Relaxed structures: Fm-3m LiBr(100) on I4/mcm AgAuF4(100)

4 cells of LiBr(100) on 1 of AgAuF4(100), with [001] along [010]; the film is strained by +3.3% and −0.7% in the plane and −0.5% along its normal. The learned potential PET-MAD placed the film on the substrate, for up to three pairs of terminations. DFT then relaxed up to 6 Å on each side of the interface, with the rest of the substrate held and the rest of the film rigid, and the same atoms of each slab alone.

The interface (16 Ag, 16 Au, 28 Br, 64 F and 28 Li atoms), relaxed in r2SCAN+rVV10:
152
Lattice="5.6233 0 0 0 10.8029 0 0 0 53.76" pbc="T T F"
F 4.431 1.355 6.896
F 1.191 4.026 6.898
F 1.2 6.756 6.895
F 4.446 9.42 6.899
Au 0.156 5.396 7.789
Au 5.474 10.796 7.788
Ag 2.811 2.695 7.869
Ag 2.811 8.097 7.877
F 0.91 1.361 8.696
F 4.703 4.039 8.698
F 4.717 6.763 8.697
F 0.927 9.444 8.701
F 3.752 1.381 9.75
F 1.873 4.013 9.751
F 1.869 6.78 9.751
F 3.756 9.418 9.755
Au 2.776 0 10.718
Ag 5.623 2.698 10.662
Au 2.847 5.399 10.717
Ag 0.002 8.1 10.66
F 1.805 1.383 11.685
F 3.823 4.02 11.686
F 3.82 6.782 11.684
F 1.8 9.424 11.688
F 4.64 1.384 12.586
F 0.983 4.018 12.586
F 0.983 6.785 12.586
F 4.64 9.419 12.586
Au 0 0 13.569
Ag 2.812 2.701 13.569
Au 0 5.401 13.569
Ag 2.812 8.102 13.569
F 0.983 1.384 14.553
F 4.64 4.018 14.553
F 4.64 6.785 14.553
F 0.983 9.419 14.553
F 3.795 1.384 15.398
F 1.828 4.018 15.398
F 1.828 6.785 15.398
F 3.795 9.419 15.398
Au 2.812 0 16.381
Ag 0 2.701 16.381
Au 2.812 5.401 16.381
Ag 0 8.102 16.381
F 1.828 1.384 17.364
F 3.795 4.018 17.364
F 3.795 6.785 17.364
F 1.828 9.419 17.364
F 4.64 1.384 18.21
F 0.983 4.018 18.21
F 0.983 6.785 18.21
F 4.64 9.419 18.21
Au 0 0 19.193
Ag 2.812 2.701 19.193
Au 0 5.401 19.193
Ag 2.812 8.102 19.193
F 0.983 1.384 20.176
F 4.64 4.018 20.176
F 4.64 6.785 20.176
F 0.983 9.419 20.176
F 3.795 1.384 21.021
F 1.828 4.018 21.021
F 1.828 6.785 21.021
F 3.795 9.419 21.021
Au 2.812 0 22.005
Ag 0 2.701 22.005
Au 2.812 5.401 22.005
Ag 0 8.102 22.005
F 1.828 1.384 22.988
F 3.795 4.018 22.988
F 3.795 6.785 22.988
F 1.828 9.419 22.988
F 4.705 1.374 23.874
F 1.081 4.014 23.888
F 0.918 6.775 23.875
F 4.54 9.415 23.888
Au 0.013 5.336 24.838
Au 5.608 10.736 24.837
Ag 2.893 2.634 24.887
Ag 2.729 8.036 24.887
F 1.088 1.264 25.768
F 4.81 3.854 25.794
F 4.534 6.666 25.769
F 0.812 9.257 25.795
F 2.279 3.949 26.793
F 3.342 9.349 26.794
F 4.27 1.077 26.944
F 1.352 6.478 26.948
Au 2.748 0.161 27.725
Ag 0.196 2.755 27.743
Au 2.875 5.562 27.725
Ag 5.427 8.158 27.745
F 4.563 4.763 28.406
F 1.061 10.165 28.409
F 2.346 1.83 28.658
F 3.28 7.23 28.659
Li 5.166 4.795 30.324
Li 0.462 10.196 30.329
Br 5.443 2.087 30.362
Br 0.187 7.486 30.363
Li 2.774 2.053 30.533
Li 2.857 7.453 30.535
Br 2.555 4.68 30.709
Br 3.078 10.081 30.707
Br 2.794 2.033 33.274
Li 5.602 2.069 33.289
Li 2.75 4.74 33.299
Br 5.546 4.762 33.255
Br 2.841 7.435 33.274
Li 0.035 7.469 33.288
Li 2.886 10.142 33.298
Br 0.089 10.164 33.253
Br 0.006 2.049 35.969
Li 2.818 2.049 35.969
Li 0.006 4.75 35.969
Br 2.818 4.75 35.969
Br 0.006 7.45 35.969
Li 2.818 7.45 35.969
Li 0.006 10.151 35.969
Br 2.818 10.151 35.969
Li 0.006 2.049 38.675
Br 2.818 2.049 38.675
Br 0.006 4.75 38.675
Li 2.818 4.75 38.675
Li 0.006 7.45 38.675
Br 2.818 7.45 38.675
Br 0.006 10.151 38.675
Li 2.818 10.151 38.675
Br 0.006 2.049 41.381
Li 2.818 2.049 41.381
Li 0.006 4.75 41.381
Br 2.818 4.75 41.381
Br 0.006 7.45 41.381
Li 2.818 7.45 41.381
Li 0.006 10.151 41.381
Br 2.818 10.151 41.381
Br 2.818 2.047 44.044
Br 0.006 4.748 44.044
Br 2.818 7.449 44.044
Br 0.006 10.149 44.044
Li 0.023 2.055 44.127
Li 2.835 4.756 44.127
Li 0.023 7.457 44.127
Li 2.835 10.158 44.127
Li 2.821 2.052 46.596
Li 0.009 4.753 46.596
Li 2.821 7.454 46.596
Li 0.009 10.155 46.596
Br 0.009 2.049 46.823
Br 2.821 4.75 46.823
Br 0.009 7.45 46.823
Br 2.821 10.151 46.823

The strained slab of Fm-3m LiBr(100) alone (28 Br and 28 Li atoms), relaxed in r2SCAN+rVV10:
56
Lattice="5.6233 0 0 0 10.8029 0 0 0 30.24" pbc="T T F"
Br 0.012 2.05 6.972
Br 2.824 4.751 6.972
Br 0.012 7.452 6.972
Br 2.824 10.153 6.972
Li 2.822 2.052 7.2
Li 0.01 4.752 7.2
Li 2.822 7.453 7.2
Li 0.01 10.154 7.2
Li 0.011 2.052 9.669
Li 2.823 4.752 9.669
Li 0.011 7.453 9.669
Li 2.823 10.154 9.669
Br 2.824 2.05 9.751
Br 0.012 4.751 9.751
Br 2.824 7.451 9.751
Br 0.012 10.152 9.751
Br 0.01 2.051 12.414
Li 2.822 2.051 12.414
Li 0.01 4.751 12.414
Br 2.822 4.751 12.414
Br 0.01 7.452 12.414
Li 2.822 7.452 12.414
Li 0.01 10.153 12.414
Br 2.822 10.153 12.414
Li 0.01 2.051 15.12
Br 2.822 2.051 15.12
Br 0.01 4.751 15.12
Li 2.822 4.751 15.12
Li 0.01 7.452 15.12
Br 2.822 7.452 15.12
Br 0.01 10.153 15.12
Li 2.822 10.153 15.12
Br 0.01 2.051 17.825
Li 2.822 2.051 17.825
Li 0.01 4.751 17.825
Br 2.822 4.751 17.825
Br 0.01 7.452 17.825
Li 2.822 7.452 17.825
Li 0.01 10.153 17.825
Br 2.822 10.153 17.825
Br 2.822 2.049 20.489
Br 0.01 4.75 20.489
Br 2.822 7.45 20.489
Br 0.01 10.151 20.489
Li 0.028 2.057 20.571
Li 2.839 4.758 20.571
Li 0.028 7.458 20.571
Li 2.839 10.159 20.571
Li 2.825 2.054 23.04
Li 0.013 4.755 23.04
Li 2.825 7.455 23.04
Li 0.013 10.156 23.04
Br 0.014 2.05 23.268
Br 2.825 4.751 23.268
Br 0.014 7.452 23.268
Br 2.825 10.153 23.268
